Relaxed structures from a DFT study of one Ar atom in densified amorphous SiO2

They can include metastable forms, forms that only their symmetry keeps from distorting, and reference structures, such as a clean host or a free molecule. Many lattices were held, and may come from another functional. Learned potentials proposed many of the starting structures, and made any amorphous part.

A cell of the film with one added Ar (1 Ar, 80 O and 40 Si atoms), relaxed in r2SCAN+rVV10:
121
Lattice="11.6575 -0.2439 0.1905 -0.2482 11.7845 -0.1265 0.1936 -0.1264 11.6049" pbc="T T T"
O 1.231 5.71 0.182
O 7.486 7.848 0.214
O 2.859 9.89 0.229
Si 7.085 6.262 0.29
Si 1.681 10.97 0.272
O 4.494 2.823 0.381
Si 10.792 9.186 0.398
O 5.348 9.266 0.619
O 5.644 0.551 0.817
O 3.5 7.478 0.768
O 8.131 5.204 0.927
Si 4.215 6.054 0.943
O -0.09 8.191 0.917
Si 9.709 4.92 0.996
Si 3.852 9.004 1.118
O 10.177 3.383 1.277
O 5.791 6.176 1.284
O 9.881 9.896 1.538
Si 5.055 1.873 1.559
Si 1.599 5.389 1.736
O 1.447 11.278 1.82
O 0.019 1.499 2.042
O 3.207 5.276 1.963
O 1.015 3.922 2.055
O 10.206 5.927 2.171
Si 11.305 2.829 2.317
O 6.242 2.604 2.396
Si 11.245 7.133 2.471
O 3.87 1.548 2.62
O 0.949 6.566 2.673
O 3.713 9.256 2.718
Si 0.773 0.356 2.93
Si 10.052 9.8 3.162
Ar 7.583 7.47 3.426
O 10.601 8.271 3.463
O 10.661 3.102 3.747
O 11.132 10.89 3.687
Si 6.498 3.326 3.825
O 5.592 4.658 3.877
O 8.669 10.267 3.869
O 8.08 3.638 4.01
O 4.483 7.097 4
O 1.755 0.917 4.077
Si 3.285 1.438 4.138
Si 3.643 8.483 4.14
O 8.982 1.172 4.359
Si 9.325 2.745 4.546
O 2.075 8.181 4.504
Si 4.944 5.787 4.839
Si 8.23 11.524 4.811
O 3.206 2.844 4.91
O 6.861 -0.186 5.028
O 4.285 0.493 5.01
O 6.116 2.357 5.07
O 4.337 9.373 5.316
O 0.951 4.072 5.5
O 3.575 5.248 5.534
Si 5.76 0.868 5.594
Si 2.561 4.002 5.818
O 6.145 6.215 5.849
Si 1.231 8.064 5.881
O 9.818 3.149 6.024
O 11.32 7.359 6.016
O 8.866 6.171 6.182
O 8.919 11.308 6.246
Si 11.266 3.607 6.628
O 1.472 9.52 6.58
Si 7.381 6.174 6.885
Si 10.294 6.448 6.924
O 1.927 6.972 6.872
Si 4.796 9.33 6.865
O 6.385 9.583 7.071
O 5.802 0.869 7.216
O 10.999 5.05 7.284
O 2.622 3.732 7.415
O 4.391 7.862 7.448
O 11.556 2.45 7.691
O 7.125 4.88 7.82
O 7.456 7.454 7.838
O 4.19 10.542 7.761
Si 9.1 11.378 7.837
Si 2.997 7.291 8.062
Si 1.421 9.669 8.203
O 10.89 -0.034 8.342
Si 7.275 8.97 8.288
O 9.977 7.116 8.376
O 8.585 9.937 8.422
Si 5.084 0.142 8.477
O 8.48 0.844 8.563
O 11.552 9.099 8.746
O 1.754 11.115 8.712
O 3.194 5.895 8.837
Si 11.423 1.413 8.905
Si 2.473 4.418 8.862
O 2.409 8.563 8.887
O 3.865 1.075 8.984
Si 7.097 4.372 9.344
O 1.215 1.656 9.391
O 0.953 4.619 9.387
O 8.371 3.401 9.524
Si 10.876 7.858 9.48
Si 2.44 0.656 9.607
O 5.786 3.466 9.663
O 6.519 8.852 9.719
O 6.049 -0.096 9.769
Si 8.761 1.87 9.808
O 0.387 7.113 9.816
O 3.166 3.415 9.919
O 10.362 1.87 10.049
O 7.097 5.634 10.362
Si 0.43 5.661 10.509
Si 4.55 3.634 10.693
O 10.102 8.479 10.772
O 7.897 1.326 11.064
O 4.441 5.169 11.144
Si 6.851 0.093 11.189
O 2.595 0.37 11.193
O 10.562 5.149 11.166
O 0.475 10.3 11.246
Si 6.849 9.031 11.298
O 7.473 10.535 11.401

A cell of the film with one added Ar (1 Ar, 80 O and 40 Si atoms), relaxed in r2SCAN+rVV10:
121
Lattice="11.6575 -0.2439 0.1905 -0.2482 11.7845 -0.1265 0.1936 -0.1264 11.6049" pbc="T T T"
O 1.232 5.69 0.212
O 7.502 7.862 0.248
O 2.883 9.895 0.205
Si 7.111 6.27 0.309
Si 1.689 10.958 0.272
O 4.485 2.835 0.366
Si 10.802 9.17 0.403
O 5.367 9.277 0.667
O 5.611 0.554 0.77
O 3.516 7.487 0.763
O -0.065 8.193 0.932
Si 9.738 4.947 1.029
O 8.155 5.215 0.957
Si 4.237 6.067 0.953
Si 3.858 9.013 1.122
O 10.252 3.429 1.309
O 5.813 6.186 1.3
Si 5.04 1.874 1.534
O 9.865 9.859 1.531
Ar 8.8 0.787 1.783
Si 1.619 5.408 1.769
O 1.466 11.219 1.834
O 0.158 1.514 1.937
O 3.231 5.291 1.975
O 1.04 3.959 2.158
O 10.219 5.953 2.211
Si 11.364 2.814 2.329
O 6.235 2.595 2.365
Si 11.265 7.155 2.497
O 3.859 1.558 2.602
O 0.975 6.598 2.692
O 3.693 9.262 2.718
Si 0.797 0.357 2.895
Si 10.038 9.807 3.156
O 10.614 8.295 3.482
O 11.085 10.952 3.634
O 10.686 2.888 3.763
Si 6.525 3.294 3.799
O 5.646 4.643 3.875
O 4.494 7.085 3.948
O 8.644 10.238 3.863
O 8.119 3.554 3.967
O 1.756 0.913 4.064
Si 3.284 1.438 4.124
Si 3.656 8.469 4.129
O 2.094 8.175 4.517
O 8.975 1.131 4.648
Si 9.343 2.696 4.603
Si 4.987 5.795 4.803
O 3.217 2.835 4.918
Si 8.211 11.431 4.893
O 6.593 11.533 4.946
O 4.283 0.473 4.972
O 6.131 2.316 5.033
O 4.374 9.338 5.304
O 0.981 4.1 5.497
O 3.633 5.244 5.527
Si 5.75 0.843 5.578
Si 2.593 4.016 5.815
O 6.201 6.291 5.768
Si 1.244 8.067 5.89
O 9.84 3.274 6.016
O 11.334 7.363 6.029
O 8.895 6.158 6.194
O 8.911 11.056 6.289
Si 11.302 3.64 6.635
O 1.477 9.526 6.583
Si 7.393 6.221 6.853
Si 10.316 6.447 6.943
O 1.944 6.976 6.879
Si 4.783 9.335 6.866
O 6.35 9.638 7.149
O 5.744 0.887 7.199
O 11.061 5.073 7.322
O 2.63 3.76 7.417
O 4.4 7.867 7.467
O 11.556 2.438 7.665
O 4.101 10.558 7.69
O 7.045 4.959 7.802
O 7.486 7.509 7.79
Si 9.09 11.324 7.858
Si 3.002 7.302 8.078
Si 1.416 9.677 8.205
O 10.874 -0.045 8.343
Si 7.248 8.981 8.336
Si 5.006 0.139 8.433
O 8.462 0.846 8.442
O 9.979 7.103 8.396
O 8.547 9.946 8.555
O 11.549 9.085 8.74
O 1.709 11.125 8.732
Si 11.389 1.415 8.893
Si 2.469 4.434 8.868
O 3.189 5.91 8.861
O 2.412 8.58 8.892
O 3.808 1.086 8.965
Si 7.076 4.414 9.314
O 1.162 1.664 9.424
O 8.347 3.424 9.394
O 0.951 4.619 9.406
Si 10.888 7.845 9.49
Si 2.396 0.669 9.622
O 5.775 3.501 9.647
O 5.959 -0.159 9.718
Si 8.695 1.885 9.687
O 0.412 7.114 9.83
O 6.481 8.776 9.751
O 3.159 3.43 9.924
O 10.287 1.873 9.998
O 7.131 5.636 10.379
Si 0.441 5.665 10.53
Si 4.548 3.656 10.687
O 10.114 8.459 10.781
O 7.764 1.358 10.897
Si 6.778 0.088 11.112
O 2.58 0.375 11.204
O 4.457 5.187 11.152
O 10.567 5.181 11.188
Si 6.843 9.028 11.314
O 0.476 10.295 11.254
O 7.431 10.551 11.334

A cell of the film with one added Ar (1 Ar, 80 O and 40 Si atoms), relaxed in r2SCAN+rVV10:
121
Lattice="11.6575 -0.2439 0.1905 -0.2482 11.7845 -0.1265 0.1936 -0.1264 11.6049" pbc="T T T"
Si 1.558 10.856 0.125
O 1.315 5.885 0.161
O 7.199 7.96 0.235
Si 7.004 6.351 0.35
Si 10.535 9.195 0.316
O 4.537 2.747 0.382
O 5.011 9.509 0.354
O 2.349 9.572 0.646
O 3.6 7.416 0.655
O 5.702 0.555 0.911
O 8.171 5.506 1.033
Si 4.241 5.997 0.991
O 11.336 7.958 0.987
Si 9.712 5.147 1.098
Si 3.726 8.931 1.135
O 10.01 3.586 1.377
O 5.787 6.127 1.408
O 1.858 0.111 1.471
O 9.546 9.793 1.45
Si 5.171 1.918 1.606
Si 1.6 5.603 1.735
O 11.635 1.565 1.902
O 3.182 5.343 2.037
O 0.867 4.231 2.108
Si 11.22 3.054 2.306
O 10.256 6.036 2.349
O 6.406 2.672 2.354
Si 0.8 0.689 2.53
Si 11.247 7.31 2.465
O 1.036 6.882 2.577
O 4.021 1.719 2.712
O 3.873 9.048 2.746
Si 10.029 9.955 3.004
O 11.118 11.145 3.109
O 10.719 8.516 3.431
O 1.69 1.261 3.768
O 10.701 3.045 3.809
Si 6.597 3.292 3.845
O 5.676 4.601 3.941
O 8.756 10.316 3.92
Si 3.256 1.552 4.126
O 4.817 7.062 4.068
Ar 1.757 10.389 4.111
O 8.149 3.635 4.166
Si 3.827 8.324 4.191
O 8.942 1.164 4.382
Si 9.385 2.697 4.638
O 2.362 7.736 4.612
O 6.547 11.52 4.8
Si 8.172 11.527 4.826
Si 5.084 5.724 4.925
O 4.186 0.499 4.993
O 6.119 2.265 4.999
O 3.206 2.845 5.067
O 4.346 9.341 5.359
Si 5.708 0.797 5.522
O 0.989 4.123 5.633
O 3.656 5.261 5.555
O 11.463 6.829 5.711
Si 1.297 7.657 5.813
Si 2.609 4.062 5.921
O 6.236 6.112 5.994
O 9.94 2.974 6.126
O 8.914 6.079 6.183
O 8.764 11.375 6.307
O 1.148 9.142 6.44
Si 11.337 3.532 6.766
Si 10.383 6.307 6.834
Si 4.88 9.242 6.884
Si 7.491 6.098 6.99
O 1.931 6.752 7.005
O 6.49 9.366 6.954
O 5.868 0.797 7.141
O 4.408 7.783 7.45
O 2.7 3.852 7.517
O 10.916 4.925 7.467
O 0.081 2.652 7.642
O 4.4 10.459 7.842
O 7.28 4.805 7.93
Si 1.372 9.665 7.947
O 1.801 11.199 7.889
Si 9.034 11.419 7.882
O 7.627 7.362 7.981
Si 3.012 7.277 8.115
O 10.241 7.336 8.076
O 10.84 -0.029 8.326
Si 7.324 8.906 8.274
O 8.559 9.956 8.448
Si 5.17 0.147 8.452
O 8.478 0.889 8.679
O 2.415 8.667 8.72
O -0.016 9.574 8.734
O 3.872 1.053 8.809
Si 11.471 1.327 8.991
Si 2.501 4.481 8.98
O 3.212 5.973 9.041
Si 2.475 0.382 9.241
Si 10.925 7.973 9.38
O 1.234 1.355 9.521
Si 7.154 4.346 9.461
O 0.968 4.666 9.482
O 6.417 8.891 9.618
O 5.828 3.428 9.687
O 8.442 3.419 9.743
O 0.39 7.19 9.745
O 6.059 0.065 9.808
Si 8.826 1.873 9.943
O 3.175 3.397 9.967
O 10.432 1.831 10.132
O 7.076 5.627 10.45
Si 0.456 5.788 10.536
O 2.52 11.314 10.451
O 9.971 8.467 10.612
Si 4.582 3.569 10.711
Si 6.858 0.139 11.238
O 7.973 1.312 11.195
O 4.505 5.078 11.222
Si 6.615 9.112 11.213
O 10.612 5.319 11.279
O 0.203 10.412 11.364
O 7.393 10.523 11.368

A cell of the film with one added Ar (1 Ar, 80 O and 40 Si atoms), relaxed in r2SCAN+rVV10:
121
Lattice="11.6575 -0.2439 0.1905 -0.2482 11.7845 -0.1265 0.1936 -0.1264 11.6049" pbc="T T T"
Si 1.537 10.929 0.122
O 1.243 5.818 0.162
O 7.22 7.951 0.244
Si 6.975 6.339 0.325
O 4.467 2.889 0.435
Si 10.576 9.133 0.375
O 5.014 9.44 0.364
O 2.383 9.699 0.675
O 5.624 0.635 0.886
O 8.088 5.358 0.941
O 3.48 7.462 0.935
Si 9.642 5.011 1.023
Si 4.176 6.032 1.027
O 11.389 7.902 1.054
Si 3.717 9.017 1.212
O 10.013 3.453 1.307
O 1.757 0.265 1.397
O 5.744 6.141 1.379
O 9.589 9.732 1.513
Si 5.09 1.981 1.617
Si 1.55 5.431 1.713
O 0.894 3.986 1.983
O 3.143 5.225 1.994
O 10.149 5.931 2.258
O 11.418 1.396 2.39
O 6.322 2.715 2.39
Si 11.152 2.976 2.371
Si 11.188 7.146 2.477
O 0.918 6.615 2.643
Si 0.816 0.513 2.678
O 3.959 1.699 2.729
O 3.879 9.297 2.804
Si 10.085 9.805 3.07
O 11.387 10.753 3.187
Ar 7.512 7.671 3.507
O 10.605 8.297 3.477
O 10.581 3.385 3.805
O 1.787 0.868 3.921
Si 6.494 3.365 3.869
O 5.572 4.681 3.918
O 8.878 10.398 3.955
O 4.524 7.118 4.099
Si 3.284 1.427 4.176
O 8.037 3.719 4.199
Si 3.675 8.495 4.193
O 9.016 1.274 4.333
O 2.1 8.138 4.42
Si 9.325 2.839 4.632
O 6.902 -0.16 4.934
Si 8.528 -0.15 4.941
Si 4.942 5.784 4.911
O 4.278 0.439 5.017
O 6.047 2.341 5.041
O 3.119 2.751 5.068
O 4.227 9.397 5.428
O 3.561 5.21 5.543
Si 5.768 0.834 5.552
O 0.927 4.083 5.6
O 11.345 6.965 5.731
Si 1.153 7.897 5.707
Si 2.54 3.993 5.897
O 6.128 6.186 5.947
O 9.867 3.035 6.134
O 8.84 6.093 6.191
O 8.855 11.498 6.304
O 0.986 9.367 6.362
Si 11.279 3.564 6.757
Si 10.308 6.357 6.842
O 1.939 6.959 6.782
Si 4.815 9.31 6.931
Si 7.389 6.146 6.95
O 6.424 9.474 6.972
O 5.888 0.817 7.173
O 10.912 4.984 7.427
O 2.622 3.812 7.499
O 4.399 7.843 7.512
O 11.657 2.442 7.831
O 7.151 4.855 7.893
O 7.543 7.424 7.915
Si 1.252 9.772 7.902
O 4.327 10.522 7.888
O 1.706 11.299 7.91
Si 9.039 11.47 7.892
Si 2.929 7.358 8.013
O 10.151 7.324 8.135
Si 7.29 8.965 8.255
O 10.829 0.008 8.411
O 8.545 9.995 8.403
Si 5.136 0.199 8.471
O 2.308 8.739 8.61
O 8.453 0.92 8.686
O 3.841 1.122 8.802
Si 2.428 4.502 8.933
O 3.064 6.022 8.907
O 11.552 9.34 8.919
Si 11.434 1.396 9.028
Si 2.436 0.469 9.246
Si 7.08 4.396 9.43
O 0.898 4.654 9.444
Si 10.888 7.968 9.408
O 1.209 1.461 9.55
O 6.447 8.932 9.638
O 5.762 3.492 9.722
O 8.366 3.458 9.692
O 6.026 0.097 9.823
O 0.365 7.182 9.756
Si 8.776 1.923 9.94
O 3.13 3.48 9.965
O 10.382 1.912 10.15
O 7.02 5.694 10.399
O 2.485 11.382 10.44
Si 0.4 5.758 10.522
Si 4.514 3.685 10.736
O 9.976 8.429 10.681
O 7.931 1.358 11.197
O 4.412 5.227 11.183
O 10.547 5.253 11.223
Si 6.634 9.117 11.237
Si 6.817 0.181 11.253
O 0.213 10.361 11.373
O 7.346 10.565 11.423

A cell of the film (80 O and 40 Si atoms), relaxed in r2SCAN+rVV10:
120
Lattice="11.6575 -0.2439 0.1905 -0.2482 11.7845 -0.1265 0.1936 -0.1264 11.6049" pbc="T T T"
Si 1.57 10.876 0.135
O 1.294 5.8 0.166
Si 7.014 6.306 0.332
O 7.262 7.92 0.27
O 4.488 2.835 0.428
Si 10.6 9.106 0.383
O 5.06 9.414 0.38
O 2.422 9.62 0.615
O 5.666 0.6 0.891
O 8.129 5.31 0.92
Si 9.681 4.963 1.017
O 3.542 7.422 0.961
Si 4.226 5.99 1.058
O 11.403 7.87 1.067
Si 3.754 8.983 1.208
O 10.051 3.405 1.297
O 5.797 6.1 1.401
O 1.807 0.144 1.47
O 9.615 9.714 1.518
Si 5.114 1.94 1.619
Si 1.585 5.407 1.719
O 0.928 3.958 1.968
O 3.176 5.195 2.02
O 10.173 5.879 2.261
O 11.478 1.346 2.35
O 6.34 2.683 2.392
Si 11.198 2.924 2.351
Si 11.199 7.105 2.484
O 0.937 6.586 2.648
Si 0.837 0.457 2.711
O 3.979 1.655 2.727
O 3.879 9.295 2.8
Si 10.08 9.763 3.085
O 11.368 10.729 3.246
O 10.586 8.248 3.479
O 10.632 3.308 3.793
O 1.8 0.854 3.95
Si 6.534 3.335 3.866
O 5.632 4.665 3.917
O 8.846 10.323 3.958
O 4.607 7.121 4.066
Si 3.304 1.412 4.181
O 8.087 3.659 4.184
Si 3.725 8.477 4.187
O 9.056 1.21 4.333
O 2.161 8.083 4.439
Si 9.372 2.776 4.622
Si 8.539 -0.203 4.946
Si 5.002 5.784 4.889
O 6.914 -0.181 4.95
O 4.294 0.431 5.035
O 6.077 2.324 5.046
O 3.16 2.755 5.049
O 4.278 9.38 5.422
O 3.611 5.219 5.516
Si 5.788 0.822 5.565
O 0.975 4.082 5.591
O 11.392 6.953 5.746
Si 1.208 7.868 5.725
Si 2.59 4.001 5.882
O 6.186 6.199 5.924
O 9.918 2.994 6.121
O 8.882 6.076 6.191
O 8.883 11.445 6.303
O 1.061 9.346 6.37
Si 11.326 3.54 6.742
Si 10.349 6.334 6.846
O 1.975 6.93 6.814
Si 7.43 6.138 6.945
Si 4.854 9.297 6.93
O 6.461 9.468 6.992
O 5.91 0.812 7.185
O 10.945 4.953 7.418
O 2.682 3.825 7.485
O 4.435 7.831 7.512
O 11.717 2.421 7.817
O 7.165 4.851 7.888
O 7.586 7.412 7.913
Si 1.297 9.75 7.916
O 4.351 10.509 7.881
O 1.738 11.279 7.939
Si 9.072 11.446 7.892
Si 2.974 7.344 8.034
O 10.188 7.286 8.149
Si 7.327 8.948 8.27
O 10.862 -0.006 8.402
O 8.581 9.978 8.424
Si 5.163 0.18 8.48
O 2.351 8.722 8.635
O 8.482 0.902 8.67
O 3.872 1.103 8.824
Si 2.478 4.494 8.929
O 3.123 6.011 8.93
O 11.584 9.312 8.911
Si 11.468 1.383 9.017
Si 2.463 0.457 9.27
Si 7.102 4.384 9.425
O 0.946 4.649 9.435
Si 10.924 7.943 9.414
O 1.234 1.45 9.558
O 8.388 3.443 9.676
O 5.792 3.471 9.723
O 6.489 8.896 9.655
O 6.06 0.062 9.826
O 0.405 7.169 9.774
Si 8.801 1.908 9.923
O 3.165 3.462 9.959
O 10.408 1.907 10.128
O 7.044 5.678 10.4
Si 0.449 5.739 10.526
O 2.508 11.39 10.476
Si 4.546 3.651 10.742
O 10.006 8.406 10.684
O 7.964 1.335 11.183
O 4.453 5.184 11.215
O 10.6 5.217 11.226
Si 6.857 0.152 11.253
Si 6.679 9.087 11.253
O 0.243 10.326 11.378
O 7.39 10.538 11.427

A cell of the film with one added Ar (1 Ar, 80 O and 40 Si atoms), relaxed in r2SCAN+rVV10:
121
Lattice="11.7493 -0.0662 -0.1625 -0.0661 11.8733 -0.0341 -0.1629 -0.0379 11.2884" pbc="T T T"
O 8.027 5.247 -0.077
O 3.235 7.378 0.08
O 4.815 9.51 0.104
Si 2.036 6.301 0.225
O 0.638 7.141 0.312
O 2.322 9.88 0.347
Si 9.538 4.978 0.491
O 0.102 11.156 0.573
O 6.814 7.429 0.658
Si 3.483 8.833 0.717
Si 10.354 10.551 0.652
O 10.419 8.93 0.781
O 6.207 1.799 0.964
O 2.155 1.257 1.11
Si 11.174 7.536 1.136
O 10.118 6.318 1.179
O 6.393 11.131 1.302
O 2.208 5.317 1.504
O 9.364 3.794 1.552
O 9.9 11.405 1.961
Si 6.037 0.621 2.12
Si 6.846 7.505 2.264
O 3.489 8.535 2.332
O 11.676 1.603 2.425
Si 1.538 1.625 2.545
O 4.468 4.308 2.471
O 4.504 0.834 2.614
Si 2.863 4.507 2.747
O 0.1 7.871 2.734
O 5.981 8.806 2.719
O 8.354 7.792 2.785
O 6.282 6.137 2.915
Si 10.408 0.753 2.988
O 2.14 3.07 2.963
Si 8.79 3.367 2.993
O 9.151 1.784 3.129
O 7.176 3.661 3.058
Si 5.858 4.614 3.279
O 2.049 0.37 3.44
Si 4.544 9.013 3.467
O 6.789 0.402 3.558
Si 3.62 0.163 3.793
O 4.043 10.503 3.846
O 8.348 10.197 3.926
O 9.628 4.233 4.093
O 2.546 5.39 4.08
Si 8.638 8.622 4.15
Si -0.04 8.209 4.29
O 10.883 0.202 4.453
O 10.172 8.393 4.572
Si 7.31 11.229 4.619
O 0.908 9.476 4.684
O 5.36 4.414 4.804
O 4.837 8.223 4.871
O 0.518 6.938 5.093
O 3.693 0.946 5.22
O 7.556 8.084 5.249
O 0.418 4.405 5.272
Si 1.46 5.638 5.255
Si 10.611 4 5.367
O 6.24 10.324 5.477
O 10.556 2.447 5.712
O 8.15 0.203 5.75
Si 11.224 0.997 5.841
Si 6.138 8.715 5.76
O 7.534 4.503 6.147
Si 1.537 9.616 6.175
O 1.071 1.262 6.27
Si 5.922 4.387 6.301
Si 2.607 0.714 6.424
O 2.313 10.99 6.422
O 2.605 8.437 6.464
O 10.06 4.853 6.633
O 2.24 5.857 6.66
O 10.368 0.335 7.07
O 5.35 3.108 7.118
O 5.519 5.718 7.084
Si 8.742 0.541 7.189
Si 8.581 5.094 7.226
O 0.284 9.434 7.199
O 5.957 8.288 7.311
O 8.142 2.026 7.446
Si 2.564 7.198 7.513
O 8.423 6.672 7.562
O 3.36 1.373 7.702
Si 5.447 6.948 8.098
Si 4.21 2.678 8.2
O 3.138 3.91 8.283
O 3.887 7.112 8.406
O 8.74 9.24 8.387
O 8.077 11.622 8.434
O 10.69 7.56 8.517
O 8.238 4.324 8.625
O 1.442 7.535 8.616
Si 9.104 7.691 8.616
Si 0.225 8.574 8.573
Ar 3.878 10.19 8.646
Si 8.325 2.723 8.885
O 0.425 3.704 8.951
O 9.85 2.359 9.24
Si 1.977 3.959 9.403
Si 8.274 10.385 9.439
O 6.201 6.62 9.486
O 4.921 2.459 9.649
O 0.307 9.634 9.772
Si 11.054 3.171 9.89
O 1.614 0.114 10.1
O 7.397 2.153 10.069
O 8.622 7.366 10.12
O 1.981 5.335 10.209
O 6.931 9.88 10.201
O 2.395 2.69 10.324
O 5.523 0.085 10.352
Si 5.951 1.64 10.602
O 9.285 10.81 10.631
O 10.457 4.46 10.669
Si 7.29 6.635 10.677
Si 1.04 10.621 10.799
Si 1.486 1.516 10.923
O -0.002 2.148 11.024
Si 5.793 10.572 11.117

A cell of the film with one added Ar (1 Ar, 80 O and 40 Si atoms), relaxed in r2SCAN+rVV10:
121
Lattice="11.7493 -0.0662 -0.1625 -0.0661 11.8733 -0.0341 -0.1629 -0.0379 11.2884" pbc="T T T"
O 8.085 5.306 -0.084
O 3.176 7.325 0.033
Si 1.982 6.267 0.271
O 0.618 7.151 0.4
O 2.372 9.872 0.392
Si 9.563 4.978 0.527
Si 3.522 8.77 0.626
Si 10.349 10.542 0.644
O 0.122 11.109 0.635
O 6.998 7.543 0.687
O 10.379 8.928 0.846
O 6.156 1.688 0.867
O 2.161 1.266 1.134
Si 11.157 7.551 1.223
O 6.185 11.02 1.206
O 10.143 6.295 1.26
O 9.324 3.8 1.582
O 2.215 5.309 1.56
O 9.841 11.445 1.899
Si 5.973 0.536 2.036
O 3.651 8.471 2.231
Si 6.944 7.522 2.293
O 11.659 1.6 2.42
O 4.486 0.824 2.612
Si 1.521 1.618 2.563
O 4.452 4.265 2.58
Si 2.851 4.493 2.812
O 6.288 6.143 2.825
O 0.083 7.925 2.817
O 6.096 8.832 2.756
O 8.431 7.728 2.908
Si 10.378 0.752 2.96
O 2.111 3.061 3.011
Si 8.778 3.373 3.034
O 7.164 3.671 3.121
O 9.135 1.789 3.15
Si 5.861 4.653 3.312
O 2.028 0.348 3.441
O 6.817 0.313 3.417
Si 4.613 8.996 3.422
Si 3.602 0.122 3.769
O 4.016 10.456 3.779
O 8.406 10.18 3.951
O 9.645 4.217 4.132
O 2.546 5.388 4.137
Si 8.69 8.615 4.242
O 10.855 0.147 4.4
Si 0.003 8.244 4.384
Si 7.319 11.219 4.553
O 10.222 8.425 4.701
O 4.864 8.209 4.838
O 0.996 9.484 4.777
O 5.383 4.597 4.85
O 3.7 0.874 5.207
O 0.56 6.958 5.165
O 0.435 4.416 5.331
Si 1.481 5.644 5.325
O 7.578 8.112 5.326
Si 10.637 3.96 5.397
O 6.225 10.341 5.404
O 8.096 0.251 5.687
O 10.628 2.394 5.68
Si 11.227 0.913 5.794
Si 6.131 8.746 5.751
O 1.076 1.087 6.226
O 7.559 4.487 6.168
Si 5.947 4.461 6.335
Si 1.657 9.595 6.263
Si 2.639 0.65 6.43
O 2.702 8.397 6.537
O 2.492 10.924 6.58
O 10.08 4.763 6.692
O 2.278 5.846 6.726
O 10.34 0.271 7.01
Si 8.723 0.518 7.13
O 5.312 3.175 7.09
O 5.634 5.776 7.182
Si 8.602 5.052 7.262
O 5.91 8.388 7.313
O 0.395 9.451 7.276
O 8.174 2.014 7.426
O 8.479 6.634 7.587
Si 2.636 7.17 7.593
O 3.325 1.425 7.663
Si 5.515 7.041 8.146
Si 4.186 2.706 8.167
O 3.127 3.942 8.334
O 8.807 9.212 8.348
O 10.772 7.525 8.445
O 8.072 11.579 8.369
O 3.954 7.098 8.497
Si 9.195 7.672 8.596
Si 0.296 8.556 8.619
O 8.226 4.284 8.654
O 1.519 7.528 8.693
Si 8.323 2.679 8.883
O 0.402 3.636 8.952
O 9.834 2.32 9.283
Si 1.94 3.927 9.428
Si 8.324 10.361 9.388
O 6.348 6.827 9.502
O 4.907 2.377 9.575
Si 11.046 3.13 9.918
O 0.317 9.575 9.855
O 7.374 2.065 10.023
O 1.625 0.07 10.139
O 8.796 7.384 10.133
O 5.49 -0.013 10.197
O 6.994 9.849 10.163
O 2.392 2.652 10.323
O 1.842 5.277 10.27
Si 5.921 1.534 10.506
O 9.348 10.788 10.571
O 10.483 4.424 10.718
Si 7.425 6.731 10.695
Si 1.49 1.483 10.94
Si 1.06 10.584 10.856
O -0.004 2.1 11.039
Si 5.751 10.482 10.975
Ar 4.889 4.831 11.114
O 4.632 9.332 11.107

A cell of the film with one added Ar (1 Ar, 80 O and 40 Si atoms), relaxed in r2SCAN+rVV10:
121
Lattice="11.7493 -0.0662 -0.1625 -0.0661 11.8733 -0.0341 -0.1629 -0.0379 11.2884" pbc="T T T"
O 8.049 5.275 -0.079
O 3.227 7.33 0.044
Si 2.025 6.267 0.222
Ar 9.05 1.409 0.418
O 0.647 7.127 0.357
O 2.288 9.834 0.379
Si 9.529 4.985 0.556
Si 3.487 8.796 0.644
O 0.096 11.163 0.576
O 6.857 7.458 0.672
Si 10.378 10.511 0.723
O 6.123 1.791 0.879
O 10.475 8.909 0.9
O 2.097 1.331 1.079
O 10.134 6.32 1.22
Si 11.215 7.51 1.216
O 6.189 11.123 1.214
O 2.215 5.278 1.49
O 9.313 3.885 1.687
Si 5.971 0.628 2.059
O 9.977 11.335 2.074
Si 6.879 7.504 2.281
O 3.577 8.514 2.255
O 11.656 1.622 2.432
Si 1.519 1.648 2.538
O 4.461 4.309 2.498
O 4.481 0.898 2.633
O 6.035 8.825 2.721
Si 2.855 4.509 2.764
O 0.153 7.812 2.817
O 8.382 7.758 2.834
O 6.295 6.131 2.906
O 2.131 3.076 3.002
Si 10.428 0.749 3.05
Si 8.775 3.376 3.11
O 9.182 1.798 3.249
O 7.147 3.634 3.158
Si 5.842 4.626 3.316
O 2.034 0.377 3.409
Si 4.576 9.025 3.424
O 6.81 0.378 3.453
Si 3.599 0.167 3.776
O 4.023 10.505 3.774
O 8.35 10.195 3.899
O 2.509 5.426 4.069
O 9.616 4.241 4.2
Si 8.652 8.633 4.174
Si -0.011 8.236 4.354
O 10.934 0.218 4.504
O 10.192 8.436 4.601
Si 7.309 11.238 4.565
O 0.955 9.503 4.73
O 5.294 4.488 4.833
O 4.837 8.242 4.841
O 3.685 0.907 5.219
O 0.536 6.988 5.205
O 0.425 4.458 5.344
Si 1.481 5.679 5.292
O 7.553 8.13 5.276
Si 10.628 4.025 5.45
O 6.206 10.36 5.408
O 8.156 0.159 5.737
Si 6.118 8.762 5.747
O 10.626 2.471 5.79
Si 11.262 1.007 5.891
O 7.491 4.595 6.107
Si 1.588 9.63 6.227
O 1.109 1.22 6.319
Si 5.882 4.481 6.32
Si 2.649 0.689 6.463
O 2.657 8.458 6.516
O 2.405 10.967 6.552
O 10.035 4.878 6.696
O 2.328 5.887 6.658
O 10.37 0.347 7.09
O 5.501 5.822 7.095
Si 8.744 0.555 7.168
O 5.321 3.216 7.173
Si 8.533 5.159 7.205
O 0.314 9.456 7.224
O 8.115 2.047 7.332
O 5.914 8.385 7.312
Si 2.595 7.214 7.549
O 8.386 6.732 7.553
O 3.403 1.391 7.703
Si 5.45 7.042 8.125
Si 4.141 2.752 8.198
O 3.008 3.925 8.222
O 8.724 9.279 8.366
O 3.895 7.183 8.482
O 10.673 7.571 8.47
O 8.145 11.69 8.479
O 8.113 4.376 8.572
O 1.421 7.505 8.61
Si 9.094 7.734 8.602
Si 0.222 8.564 8.573
Si 8.2 2.771 8.768
O 0.305 3.74 8.921
O 9.717 2.44 9.181
Si 1.863 3.962 9.359
Si 8.288 10.41 9.446
O 6.231 6.697 9.494
O 4.738 2.558 9.695
O 7.169 2.197 9.845
O 0.29 9.592 9.8
Si 10.962 3.154 9.861
O 1.631 0.062 10.108
O 8.65 7.41 10.12
O 6.895 9.965 10.145
O 5.371 0.108 10.234
O 2.267 2.677 10.249
O 1.906 5.316 10.197
Si 5.799 1.663 10.52
Si 7.323 6.671 10.682
O 9.298 10.663 10.683
O 10.437 4.393 10.76
Si 1.028 10.587 10.814
Si 1.414 1.485 10.877
O -0.106 2.041 10.896
Si 5.68 10.6 10.991
O 4.577 9.439 11.162
